Relaxed crystal structures

Sc2GeSe4 (Fd-3m), relaxed in HSEsol:
{"group": "Fd-3m", "origin": 2, "cell": {"a": 11.208}, "sites": [["Sc", "16c", 0, 0, 0], ["Ge", "8b", 0.375, 0.375, 0.375], ["Se", "32e", 0.2397, 0.2397, 0.2397]]}

Sc16GaGe7Se32 (P-43m), relaxed in HSEsol:
{"group": "P-43m", "cell": {"a": 11.159}, "sites": [["Sc", "4e", 0.3745, 0.3745, 0.3745], ["Sc", "12i", 0.1234, 0.1234, 0.373], ["Ga", "1a", 0, 0, 0], ["Ge", "3c", 0, 0.5, 0.5], ["Ge", "4e", 0.7497, 0.7497, 0.7497], ["Se", "4e", 0.1282, 0.1282, 0.1282], ["Se", "4e", 0.6149, 0.6149, 0.6149], ["Se", "12i", 0.1157, 0.1157, 0.614], ["Se", "12i", 0.3634, 0.3634, 0.1341]]}

Sc16GaGe7Se32 (P-43m), relaxed in PBEsol:
{"group": "P-43m", "cell": {"a": 11.155}, "sites": [["Sc", "4e", 0.3741, 0.3741, 0.3741], ["Sc", "12i", 0.1239, 0.1239, 0.373], ["Ga", "1a", 0, 0, 0], ["Ge", "3c", 0, 0.5, 0.5], ["Ge", "4e", 0.7498, 0.7498, 0.7498], ["Se", "4e", 0.1298, 0.1298, 0.1298], ["Se", "4e", 0.6152, 0.6152, 0.6152], ["Se", "12i", 0.1159, 0.1159, 0.6142], ["Se", "12i", 0.3642, 0.3642, 0.1337]]}

Sc16InGe7Se32 (P-43m), relaxed in HSEsol:
{"group": "P-43m", "cell": {"a": 11.193}, "sites": [["Sc", "4e", 0.3755, 0.3755, 0.3755], ["Sc", "12i", 0.1249, 0.1249, 0.3766], ["In", "1a", 0, 0, 0], ["Ge", "3c", 0, 0.5, 0.5], ["Ge", "4e", 0.75, 0.75, 0.75], ["Se", "4e", 0.1349, 0.1349, 0.1349], ["Se", "4e", 0.6149, 0.6149, 0.6149], ["Se", "12i", 0.1147, 0.1147, 0.6159], ["Se", "12i", 0.3646, 0.3646, 0.1353]]}

Sc16InGe7Se32 (P-43m), relaxed in r2SCAN:
{"group": "P-43m", "cell": {"a": 11.31}, "sites": [["Sc", "4e", 0.3749, 0.3749, 0.3749], ["Sc", "12i", 0.1253, 0.1253, 0.3763], ["In", "1a", 0, 0, 0], ["Ge", "3c", 0, 0.5, 0.5], ["Ge", "4e", 0.7498, 0.7498, 0.7498], ["Se", "4e", 0.136, 0.136, 0.136], ["Se", "4e", 0.6148, 0.6148, 0.6148], ["Se", "12i", 0.1146, 0.1146, 0.6156], ["Se", "12i", 0.3648, 0.3648, 0.1349]]}

Sc16Ge7BSe32 (P-43m), relaxed in HSEsol:
{"group": "P-43m", "cell": {"a": 11.075}, "sites": [["Sc", "4e", 0.373, 0.373, 0.373], ["Sc", "12i", 0.1197, 0.1197, 0.3659], ["Ge", "3c", 0, 0.5, 0.5], ["Ge", "4e", 0.7495, 0.7495, 0.7495], ["B", "1a", 0, 0, 0], ["Se", "4e", 0.1124, 0.1124, 0.1124], ["Se", "4e", 0.6153, 0.6153, 0.6153], ["Se", "12i", 0.1179, 0.1179, 0.6102], ["Se", "12i", 0.3608, 0.3608, 0.1314]]}

CuSc16Ge7Se32 (P-43m), relaxed in HSEsol:
{"group": "P-43m", "cell": {"a": 11.125}, "sites": [["Cu", "1a", 0, 0, 0], ["Sc", "4e", 0.374, 0.374, 0.374], ["Sc", "12i", 0.1234, 0.1234, 0.3665], ["Ge", "3c", 0, 0.5, 0.5], ["Ge", "4e", 0.7511, 0.7511, 0.7511], ["Se", "4e", 0.127, 0.127, 0.127], ["Se", "4e", 0.6164, 0.6164, 0.6164], ["Se", "12i", 0.1169, 0.1169, 0.6126], ["Se", "12i", 0.364, 0.364, 0.1347]]}

MgSc16Ge7Se32 (P-43m), relaxed in HSEsol:
{"group": "P-43m", "cell": {"a": 11.192}, "sites": [["Mg", "1a", 0, 0, 0], ["Sc", "4e", 0.3747, 0.3747, 0.3747], ["Sc", "12i", 0.124, 0.124, 0.3728], ["Ge", "3c", 0, 0.5, 0.5], ["Ge", "4e", 0.75, 0.75, 0.75], ["Se", "4e", 0.132, 0.132, 0.132], ["Se", "4e", 0.6148, 0.6148, 0.6148], ["Se", "12i", 0.1152, 0.1152, 0.6135], ["Se", "12i", 0.3641, 0.3641, 0.1352]]}

HgSc16Ge7Se32 (P-43m), relaxed in HSEsol:
{"group": "P-43m", "cell": {"a": 11.204}, "sites": [["Hg", "1a", 0, 0, 0], ["Sc", "4e", 0.3749, 0.3749, 0.3749], ["Sc", "12i", 0.1244, 0.1244, 0.3745], ["Ge", "3c", 0, 0.5, 0.5], ["Ge", "4e", 0.75, 0.75, 0.75], ["Se", "4e", 0.135, 0.135, 0.135], ["Se", "4e", 0.6147, 0.6147, 0.6147], ["Se", "12i", 0.1148, 0.1148, 0.6145], ["Se", "12i", 0.3644, 0.3644, 0.1353]]}

Sc16Ge7SbSe32 (P-43m), relaxed in HSEsol:
{"group": "P-43m", "cell": {"a": 11.211}, "sites": [["Sc", "4e", 0.3756, 0.3756, 0.3756], ["Sc", "12i", 0.126, 0.126, 0.3793], ["Ge", "3c", 0, 0.5, 0.5], ["Ge", "4e", 0.75, 0.75, 0.75], ["Sb", "1a", 0, 0, 0], ["Se", "4e", 0.1401, 0.1401, 0.1401], ["Se", "4e", 0.6147, 0.6147, 0.6147], ["Se", "12i", 0.1139, 0.1139, 0.6175], ["Se", "12i", 0.3655, 0.3655, 0.1351]]}
